Relaxed structures from a DFT study of interstitial He at the coherent twin boundary on (111) in InAs (F-43m)

They can include metastable forms and reference structures, such as a clean host or a free molecule. Learned potentials proposed many of the starting structures, and made any amorphous part.

A guest at one site (As120HeIn120), relaxed in r2SCAN:
241
Lattice="12.9594 -7.4821 0 0 14.9643 0 0 0 35.287" pbc="T T T"
As 6.48 -3.732 2.637
As 10.794 -3.731 2.632
As 0.003 0.006 2.637
As 4.32 0.006 2.641
As 8.638 0.006 2.637
As 2.163 3.746 2.637
As 6.478 3.746 2.637
As 10.806 3.751 2.632
As 0.001 7.489 2.635
As 4.32 7.483 2.632
As 8.64 7.489 2.635
As 2.16 11.233 2.637
In 8.638 -4.982 3.517
In 12.955 -4.978 3.503
In 2.161 -1.239 3.528
In 6.48 -1.239 3.528
In 10.8 -1.238 3.517
In 4.32 2.499 3.528
In 8.645 2.504 3.503
In 2.159 6.241 3.517
In 6.482 6.24 3.517
In 10.801 6.245 3.517
In 0.003 9.982 3.517
In 4.321 9.978 3.503
As 12.934 -4.962 6.147
As 8.667 2.52 6.147
As 4.321 9.956 6.147
As 8.635 -4.976 6.161
As 2.167 -1.232 6.172
As 6.474 -1.232 6.172
As 10.796 -1.232 6.161
As 4.32 2.498 6.172
As 2.159 6.241 6.161
As 6.482 6.241 6.161
As 10.804 6.25 6.161
As 0.006 9.989 6.161
In 8.636 -2.48 7.046
In 2.121 1.282 7.039
In 6.521 1.282 7.038
In 4.321 4.994 7.047
In 4.321 12.435 7.038
In 0.006 12.484 7.046
In 10.792 -6.222 7.051
In 12.955 -2.475 7.051
In 10.81 1.26 7.051
In 8.647 5.007 7.051
In 2.157 8.732 7.051
In 6.485 8.732 7.051
He 4.32 0.009 8.284
As 10.796 -6.223 9.704
As 8.64 -2.485 9.701
As 12.956 -2.481 9.704
As 2.133 1.272 9.705
As 6.507 1.273 9.705
As 10.804 1.259 9.704
As 4.32 4.998 9.701
As 8.644 5.001 9.704
As 2.16 8.734 9.704
As 6.48 8.734 9.704
As 4.32 12.449 9.705
As 0 12.479 9.701
In 8.636 -4.978 10.584
In 12.945 -4.969 10.597
In 2.162 -1.236 10.573
In 6.477 -1.236 10.573
In 10.796 -1.235 10.584
In 4.32 2.501 10.573
In 8.654 2.513 10.597
In 2.159 6.241 10.584
In 6.48 6.241 10.584
In 10.803 6.247 10.584
In 0.004 9.986 10.584
In 4.32 9.97 10.597
As 8.639 -4.981 13.229
As 12.955 -4.978 13.238
As 2.161 -1.239 13.22
As 6.479 -1.239 13.22
As 10.799 -1.239 13.229
As 4.32 2.5 13.22
As 8.645 2.504 13.238
As 2.16 6.241 13.229
As 6.48 6.241 13.229
As 10.801 6.243 13.229
As 0.001 9.984 13.229
As 4.32 9.978 13.238
In 6.48 -3.732 14.108
In 10.795 -3.732 14.114
In 0.002 0.006 14.108
In 4.32 0.007 14.105
In 8.638 0.006 14.108
In 2.162 3.747 14.108
In 6.478 3.747 14.108
In 10.804 3.75 14.114
In 0 7.489 14.109
In 4.32 7.484 14.114
In 8.64 7.489 14.109
In 2.16 11.232 14.108
As 6.48 -3.735 16.754
As 10.798 -3.735 16.758
As 0.001 0.005 16.754
As 4.32 0.005 16.751
As 8.639 0.005 16.754
As 2.161 3.746 16.754
As 6.479 3.746 16.754
As 10.801 3.747 16.758
As 0 7.487 16.754
As 4.32 7.486 16.758
As 8.64 7.487 16.754
As 2.16 11.229 16.754
In 10.8 -6.231 17.635
In 4.319 -2.489 17.634
In 8.638 -2.488 17.638
In 2.16 1.251 17.635
In 6.479 1.251 17.635
In 10.799 1.251 17.635
In 0 4.993 17.635
In 4.319 4.991 17.638
In 8.638 4.993 17.635
In 2.159 8.735 17.635
In 6.48 8.735 17.635
In 0.001 12.476 17.638
As 10.799 -6.232 20.281
As 4.319 -2.49 20.28
As 8.639 -2.49 20.283
As 2.16 1.25 20.28
As 6.479 1.25 20.28
As 10.799 1.25 20.281
As 0 4.991 20.28
As 4.319 4.991 20.282
As 8.639 4.991 20.28
As 2.159 8.733 20.28
As 6.479 8.733 20.28
As 0 12.474 20.283
In 8.639 -4.985 21.161
In 2.16 -1.244 21.162
In 6.478 -1.244 21.162
In 10.799 -1.244 21.161
In 0 2.497 21.161
In 4.319 2.497 21.162
In 8.638 2.497 21.161
In 2.159 6.239 21.161
In 6.479 6.239 21.161
In 10.798 6.238 21.161
In -0.001 9.979 21.161
In 4.319 9.98 21.161
As 8.639 -4.986 23.806
As 2.159 -1.245 23.806
As 6.479 -1.245 23.806
As 10.799 -1.245 23.806
As -0.001 2.496 23.805
As 4.319 2.496 23.806
As 8.639 2.496 23.805
As 2.159 6.237 23.806
As 6.479 6.237 23.806
As 10.799 6.237 23.806
As -0.001 9.978 23.806
As 4.319 9.978 23.805
In 6.479 -3.739 24.692
In 10.799 -3.739 24.692
In -0.001 0.002 24.692
In 4.319 0.002 24.692
In 8.639 0.002 24.692
In 2.159 3.743 24.692
In 6.479 3.743 24.692
In 10.798 3.743 24.692
In -0.001 7.484 24.692
In 4.319 7.484 24.692
In 8.638 7.484 24.692
In 2.159 11.225 24.692
As 6.479 -3.739 27.346
As 10.799 -3.739 27.346
As -0.001 0.002 27.346
As 4.319 0.003 27.346
As 8.639 0.003 27.346
As 2.159 3.744 27.346
As 6.479 3.744 27.346
As 10.799 3.743 27.346
As 0 7.485 27.346
As 4.319 7.485 27.346
As 8.639 7.485 27.346
As 2.159 11.226 27.346
In 8.64 -4.985 28.226
In 2.16 -1.244 28.226
In 6.48 -1.244 28.226
In 10.8 -1.244 28.226
In 0 2.497 28.226
In 4.32 2.497 28.226
In 8.639 2.497 28.226
In 2.16 6.238 28.226
In 6.48 6.238 28.226
In 10.799 6.238 28.226
In 0 9.979 28.226
In 4.32 9.979 28.227
As 8.639 -4.985 30.871
As 2.16 -1.243 30.87
As 6.479 -1.243 30.87
As 10.8 -1.244 30.871
As 0 2.497 30.871
As 4.319 2.497 30.87
As 8.639 2.497 30.871
As 2.159 6.239 30.871
As 6.479 6.239 30.871
As 10.799 6.238 30.871
As -0.001 9.979 30.871
As 4.319 9.98 30.871
In 8.639 -2.49 31.749
In 4.32 4.991 31.75
In 0 12.474 31.749
In 10.8 -6.232 31.751
In 4.32 -2.49 31.752
In 2.16 1.25 31.752
In 6.479 1.25 31.752
In 10.799 1.25 31.751
In 0 4.991 31.752
In 8.639 4.991 31.752
In 2.16 8.733 31.752
In 6.48 8.733 31.752
As 10.8 -6.23 34.397
As 4.32 -2.488 34.397
As 8.638 -2.488 34.394
As 2.161 1.251 34.397
As 6.479 1.251 34.397
As 10.799 1.252 34.397
As 0.001 4.992 34.397
As 4.32 4.991 34.394
As 8.639 4.992 34.397
As 2.16 8.735 34.397
As 6.48 8.735 34.397
As 0.001 12.476 34.394
In 6.48 -3.735 35.278
In 10.798 -3.735 35.274
In 0.001 0.005 35.278
In 4.32 0.005 35.282
In 8.639 0.005 35.278
In 2.161 3.745 35.278
In 6.479 3.745 35.279
In 10.802 3.747 35.274
In 0 7.487 35.276
In 4.32 7.485 35.274
In 8.64 7.487 35.276
In 2.16 11.23 35.278

A guest at one site (As120HeIn120), relaxed in r2SCAN:
241
Lattice="12.9594 -7.4821 0 0 14.9643 0 0 0 35.287" pbc="T T T"
He 2.16 1.247 1.754
As 6.487 -3.747 2.636
As 10.799 -3.74 2.637
As 8.649 -0.002 2.636
As 12.958 0.009 2.635
As 6.481 3.742 2.637
As 10.794 3.736 2.636
As 4.323 7.491 2.635
As 8.632 7.48 2.636
As 2.161 11.222 2.637
As 4.358 -0.021 2.651
As 2.161 3.784 2.651
As 12.924 7.461 2.651
In 12.958 -4.986 3.521
In 6.507 -1.261 3.529
In 10.807 -1.246 3.519
In 4.324 2.496 3.521
In 8.638 2.49 3.519
In 12.958 2.5 3.519
In 6.475 6.236 3.519
In 10.775 6.221 3.529
In 2.161 6.266 3.529
In 4.324 9.982 3.519
In 8.644 9.972 3.519
In 2.161 13.714 3.521
As 8.641 -4.988 6.163
As 2.161 -1.248 6.166
As 6.486 -1.25 6.171
As 10.802 -1.246 6.163
As 0 2.495 6.166
As 4.322 2.495 6.166
As 8.64 2.494 6.163
As 2.161 6.242 6.17
As 6.48 6.236 6.163
As 10.795 6.233 6.171
As 0.001 9.978 6.163
As 4.322 9.978 6.163
In 2.161 1.248 7.049
In 10.801 1.248 7.05
In 6.481 8.73 7.05
In 10.801 -6.235 7.051
In 4.323 -2.493 7.051
In 8.646 -2.496 7.055
In 6.482 1.247 7.051
In 0.002 4.99 7.051
In 4.321 4.99 7.051
In 8.637 4.987 7.055
In 2.162 8.735 7.055
In 0 12.471 7.051
As 10.8 -6.235 9.705
As 4.321 -2.493 9.705
As 8.642 -2.495 9.707
As 2.161 1.247 9.703
As 6.48 1.247 9.705
As 10.8 1.248 9.704
As 0.001 4.989 9.705
As 4.32 4.989 9.705
As 8.638 4.987 9.707
As 2.161 8.732 9.707
As 6.48 8.73 9.704
As 0 12.471 9.705
In 8.64 -4.989 10.586
In 2.16 -1.246 10.584
In 6.481 -1.247 10.584
In 10.801 -1.246 10.586
In 0.001 2.494 10.584
In 4.32 2.494 10.584
In 8.64 2.493 10.586
In 2.16 6.236 10.584
In 6.479 6.236 10.586
In 10.799 6.235 10.584
In -0.001 9.977 10.586
In 4.321 9.977 10.586
As 8.64 -4.988 13.229
As 2.161 -1.246 13.228
As 6.481 -1.246 13.229
As 10.801 -1.246 13.229
As 0.001 2.495 13.228
As 4.32 2.495 13.228
As 8.64 2.494 13.229
As 2.161 6.236 13.228
As 6.48 6.236 13.229
As 10.8 6.236 13.228
As 0 9.977 13.229
As 4.321 9.977 13.229
In 6.48 -3.74 14.109
In 10.8 -3.741 14.109
In 0 0.001 14.108
In 4.32 0.001 14.109
In 8.64 0 14.109
In 2.16 3.742 14.108
In 6.48 3.741 14.109
In 10.8 3.742 14.109
In 0.001 7.483 14.109
In 4.32 7.483 14.109
In 8.64 7.482 14.109
In 2.16 11.224 14.109
As 6.48 -3.74 16.754
As 10.8 -3.74 16.754
As 0 0.001 16.754
As 4.32 0.001 16.754
As 8.64 0 16.754
As 2.16 3.742 16.754
As 6.48 3.742 16.754
As 10.8 3.742 16.754
As 0 7.483 16.754
As 4.32 7.483 16.754
As 8.64 7.483 16.754
As 2.16 11.224 16.754
In 10.799 -6.235 17.634
In 4.32 -2.493 17.634
In 8.64 -2.494 17.635
In 2.16 1.248 17.634
In 6.479 1.247 17.634
In 10.799 1.248 17.634
In 0 4.988 17.634
In 4.32 4.988 17.634
In 8.639 4.988 17.634
In 2.16 8.73 17.634
In 6.48 8.73 17.634
In 0 12.471 17.634
As 10.799 -6.235 20.279
As 4.32 -2.493 20.279
As 8.64 -2.494 20.279
As 2.16 1.248 20.279
As 6.479 1.248 20.279
As 10.799 1.248 20.279
As 0 4.989 20.279
As 4.319 4.989 20.279
As 8.639 4.989 20.279
As 2.16 8.73 20.279
As 6.479 8.73 20.279
As 0 12.471 20.279
In 8.639 -4.988 21.159
In 2.159 -1.247 21.16
In 6.479 -1.247 21.159
In 10.799 -1.246 21.159
In -0.001 2.494 21.159
In 4.319 2.494 21.16
In 8.639 2.494 21.159
In 2.159 6.236 21.159
In 6.479 6.236 21.159
In 10.799 6.235 21.159
In -0.001 9.976 21.159
In 4.32 9.976 21.159
As 8.638 -4.988 23.803
As 2.159 -1.247 23.803
As 6.479 -1.247 23.803
As 10.799 -1.246 23.803
As -0.001 2.495 23.803
As 4.319 2.495 23.803
As 8.64 2.494 23.803
As 2.159 6.236 23.803
As 6.479 6.236 23.803
As 10.799 6.235 23.803
As -0.001 9.976 23.803
As 4.32 9.976 23.803
In 12.958 -7.482 24.689
In 6.479 -3.741 24.69
In 10.797 -3.74 24.687
In 4.319 0 24.689
In 8.638 0 24.69
In 2.159 3.742 24.689
In 6.48 3.742 24.687
In 10.799 3.741 24.69
In -0.001 7.482 24.69
In 4.319 7.482 24.69
In 8.639 7.482 24.69
In 2.159 11.222 24.687
As 6.479 -3.74 27.344
As 10.797 -3.739 27.34
As 0 0.001 27.342
As 4.32 0.001 27.342
As 8.639 0.001 27.344
As 2.16 3.742 27.342
As 6.482 3.743 27.34
As 10.8 3.742 27.344
As 0 7.482 27.344
As 4.32 7.482 27.344
As 8.64 7.483 27.344
As 2.16 11.221 27.34
In 8.639 -4.987 28.224
In 12.956 -4.986 28.218
In 6.479 -1.246 28.224
In 10.799 -1.246 28.224
In 4.323 2.497 28.218
In 8.64 2.495 28.224
In 2.16 6.236 28.224
In 6.48 6.236 28.224
In 10.8 6.236 28.224
In 0 9.976 28.224
In 4.32 9.976 28.224
In 2.16 13.715 28.218
As 8.639 -4.987 30.868
As 12.954 -4.985 30.86
As 6.48 -1.247 30.869
As 10.799 -1.246 30.868
As 4.324 2.497 30.86
As 8.64 2.495 30.868
As 2.16 6.236 30.868
As 6.48 6.236 30.868
As 10.799 6.236 30.869
As 0 9.976 30.868
As 4.319 9.976 30.868
As 2.16 13.712 30.86
In 10.799 -6.234 31.748
In 4.32 -2.494 31.749
In 8.64 -2.493 31.75
In 2.16 1.248 31.717
In 6.481 1.248 31.749
In 10.8 1.248 31.75
In 0 4.989 31.748
In 4.32 4.989 31.748
In 8.64 4.989 31.75
In 2.16 8.73 31.75
In 6.48 8.73 31.749
In 0 12.47 31.748
As 10.797 -6.234 34.394
As 4.321 -2.496 34.394
As 8.641 -2.494 34.395
As 2.16 1.247 34.35
As 6.483 1.248 34.394
As 10.8 1.248 34.395
As -0.001 4.991 34.394
As 4.322 4.991 34.394
As 8.639 4.988 34.395
As 2.16 8.731 34.395
As 6.48 8.73 34.395
As -0.001 12.468 34.394
In 6.482 -3.741 35.277
In 10.801 -3.741 35.278
In 4.324 -0.002 35.274
In 8.641 0 35.277
In 2.161 3.746 35.274
In 6.48 3.741 35.278
In 10.799 3.741 35.277
In 0.001 7.484 35.277
In 4.32 7.484 35.277
In 8.639 7.482 35.277
In 12.956 7.481 35.274
In 2.16 11.225 35.278

A guest at one site (As120HeIn120), relaxed in r2SCAN:
241
Lattice="12.9594 -7.4821 0 0 14.9643 0 0 0 35.287" pbc="T T T"
As 6.481 -3.74 2.636
As 10.801 -3.741 2.636
As 0.001 0 2.636
As 4.321 0.001 2.636
As 8.641 0.001 2.636
As 2.161 3.742 2.636
As 6.481 3.742 2.636
As 10.8 3.742 2.636
As 0.001 7.483 2.636
As 4.321 7.483 2.636
As 8.641 7.483 2.636
As 2.161 11.224 2.636
In 8.641 -4.987 3.516
In 2.161 -1.246 3.516
In 6.481 -1.246 3.516
In 10.801 -1.246 3.516
In 0.002 2.494 3.516
In 4.321 2.495 3.516
In 8.641 2.495 3.516
In 2.162 6.236 3.516
In 6.481 6.236 3.516
In 10.801 6.236 3.516
In 0.001 9.977 3.516
In 4.321 9.977 3.516
As 8.641 -4.987 6.16
As 2.161 -1.246 6.16
As 6.481 -1.246 6.16
As 10.801 -1.246 6.16
As 0.001 2.494 6.16
As 4.321 2.495 6.16
As 8.641 2.494 6.16
As 2.162 6.236 6.16
As 6.48 6.236 6.16
As 10.801 6.236 6.16
As 0.001 9.977 6.16
As 4.321 9.977 6.16
In 10.801 -6.234 7.046
In 4.321 -2.492 7.045
In 8.641 -2.493 7.046
In 2.162 1.248 7.047
In 6.481 1.248 7.047
In 10.801 1.248 7.046
In 0.002 4.989 7.045
In 4.321 4.989 7.047
In 8.641 4.989 7.044
In 2.162 8.73 7.046
In 6.481 8.73 7.046
In 0.002 12.471 7.046
As 10.8 -6.235 9.7
As 4.321 -2.492 9.698
As 8.641 -2.493 9.7
As 2.162 1.248 9.701
As 6.48 1.248 9.701
As 10.801 1.247 9.7
As 0.003 4.988 9.698
As 4.321 4.988 9.701
As 8.639 4.988 9.698
As 2.161 8.73 9.7
As 6.48 8.73 9.7
As 0 12.471 9.7
In 8.64 -4.988 10.58
In 2.16 -1.246 10.579
In 6.48 -1.246 10.579
In 10.803 -1.248 10.577
In 0.001 2.494 10.579
In 4.32 2.494 10.586
In 8.64 2.494 10.579
In 2.161 6.236 10.58
In 6.48 6.235 10.58
In 10.798 6.234 10.577
In 0 9.976 10.58
In 4.32 9.979 10.578
As 8.641 -4.988 13.224
As 10.807 -1.25 13.221
As 2.161 -1.246 13.223
As 6.48 -1.246 13.223
As 0.002 2.495 13.223
As 4.321 2.494 13.229
As 8.64 2.495 13.223
As 2.161 6.235 13.224
As 6.48 6.235 13.224
As 10.794 6.232 13.221
As 0.001 9.977 13.225
As 4.321 9.984 13.222
In 6.482 -3.739 14.106
In 10.801 -3.743 14.106
In 4.32 -0.001 14.111
In 8.645 -0.003 14.092
In 2.159 3.742 14.111
In 6.481 3.742 14.111
In 10.8 3.739 14.106
In 0.003 7.483 14.106
In 4.32 7.488 14.092
In 8.638 7.483 14.106
In 12.955 7.479 14.091
In 2.159 11.225 14.106
As 8.673 -0.019 16.737
As 4.321 7.52 16.738
As 12.927 7.463 16.737
As 6.481 -3.735 16.752
As 10.805 -3.744 16.751
As 4.321 0.002 16.753
As 2.162 3.74 16.753
As 6.478 3.74 16.753
As 10.796 3.738 16.751
As 0.006 7.48 16.752
As 8.635 7.48 16.752
As 2.159 11.229 16.752
In 4.32 -2.488 17.632
In 8.646 -2.505 17.638
In 2.113 1.22 17.615
In 6.527 1.22 17.615
In 10.812 1.248 17.638
In 0.006 4.985 17.632
In 4.32 5.043 17.615
In 8.634 4.984 17.632
In 12.954 4.977 17.638
In 2.154 8.739 17.638
In 6.487 8.739 17.638
In 10.787 8.73 17.637
He 4.32 2.494 18.516
As 10.799 -6.236 20.282
As 4.32 -2.49 20.28
As 8.642 -2.495 20.282
As 2.161 1.247 20.279
As 6.479 1.247 20.279
As 10.801 1.246 20.282
As 0.005 4.986 20.28
As 4.32 4.987 20.28
As 8.636 4.986 20.279
As 2.161 8.73 20.282
As 6.48 8.73 20.282
As -0.001 12.47 20.282
In 8.64 -4.989 21.162
In 2.158 -1.243 21.16
In 6.482 -1.243 21.161
In 10.804 -1.25 21.159
In 0.003 2.489 21.161
In 4.32 2.493 21.219
In 8.636 2.489 21.161
In 2.166 6.234 21.161
In 6.474 6.235 21.16
In 10.795 6.232 21.159
In 0 9.976 21.162
In 4.32 9.981 21.16
As 8.64 -4.988 23.806
As 12.958 -4.989 23.806
As 6.481 -1.249 23.806
As 10.799 -1.247 23.805
As 4.32 2.494 23.847
As 8.642 2.493 23.806
As 2.159 6.236 23.806
As 6.481 6.236 23.806
As 10.8 6.235 23.804
As 0 9.976 23.806
As 4.32 9.975 23.805
As 2.159 13.715 23.806
In 10.799 -3.741 24.692
In 0 -0.001 24.693
In 4.32 -0.012 24.702
In 8.639 -0.001 24.693
In 2.149 3.746 24.701
In 6.49 3.746 24.701
In 10.8 3.742 24.692
In -0.001 7.482 24.693
In 4.32 7.481 24.693
In 8.64 7.482 24.692
In 2.16 11.221 24.692
In 6.479 11.221 24.692
As 6.48 -3.742 27.347
As 10.8 -3.741 27.347
As 0.001 0 27.347
As 8.64 0 27.347
As 10.801 3.741 27.347
As 0 7.482 27.347
As 4.321 7.482 27.348
As 8.641 7.482 27.347
As 2.161 11.223 27.347
As 4.32 -0.003 27.354
As 2.158 3.742 27.354
As 6.483 3.742 27.353
In 8.641 -4.988 28.227
In 12.958 -4.989 28.23
In 6.483 -1.249 28.23
In 10.8 -1.247 28.228
In 4.321 2.494 28.227
In 8.643 2.494 28.23
In 2.16 6.237 28.23
In 6.481 6.238 28.23
In 10.801 6.235 28.228
In 0.001 9.976 28.227
In 4.321 9.976 28.227
In 2.159 13.716 28.23
As 8.64 -4.988 30.871
As 2.16 -1.248 30.873
As 6.481 -1.248 30.873
As 10.8 -1.247 30.872
As 0 2.494 30.873
As 4.32 2.494 30.872
As 8.641 2.494 30.873
As 2.16 6.236 30.873
As 6.48 6.236 30.873
As 10.8 6.235 30.872
As 0.001 9.976 30.871
As 4.32 9.976 30.872
In 10.8 -6.235 31.753
In 4.321 -2.494 31.753
In 8.641 -2.494 31.753
In 2.161 1.247 31.752
In 6.481 1.247 31.752
In 10.801 1.247 31.753
In 0.001 4.988 31.752
In 4.321 4.988 31.752
In 8.641 4.988 31.752
In 2.161 8.73 31.753
In 6.481 8.73 31.753
In 0 12.47 31.753
As 10.8 -6.235 34.398
As 4.321 -2.494 34.398
As 8.641 -2.494 34.398
As 2.161 1.247 34.397
As 6.481 1.247 34.397
As 10.801 1.247 34.398
As 0.001 4.988 34.398
As 4.321 4.988 34.397
As 8.64 4.988 34.398
As 2.161 8.73 34.398
As 6.481 8.73 34.398
As 0.001 12.47 34.398
In 6.481 -3.74 35.278
In 10.801 -3.741 35.278
In 0.001 0 35.278
In 4.321 0.001 35.278
In 8.641 0 35.278
In 2.161 3.742 35.278
In 6.481 3.742 35.278
In 10.8 3.741 35.278
In 0.001 7.482 35.278
In 4.321 7.483 35.278
In 8.641 7.482 35.278
In 2.161 11.224 35.278
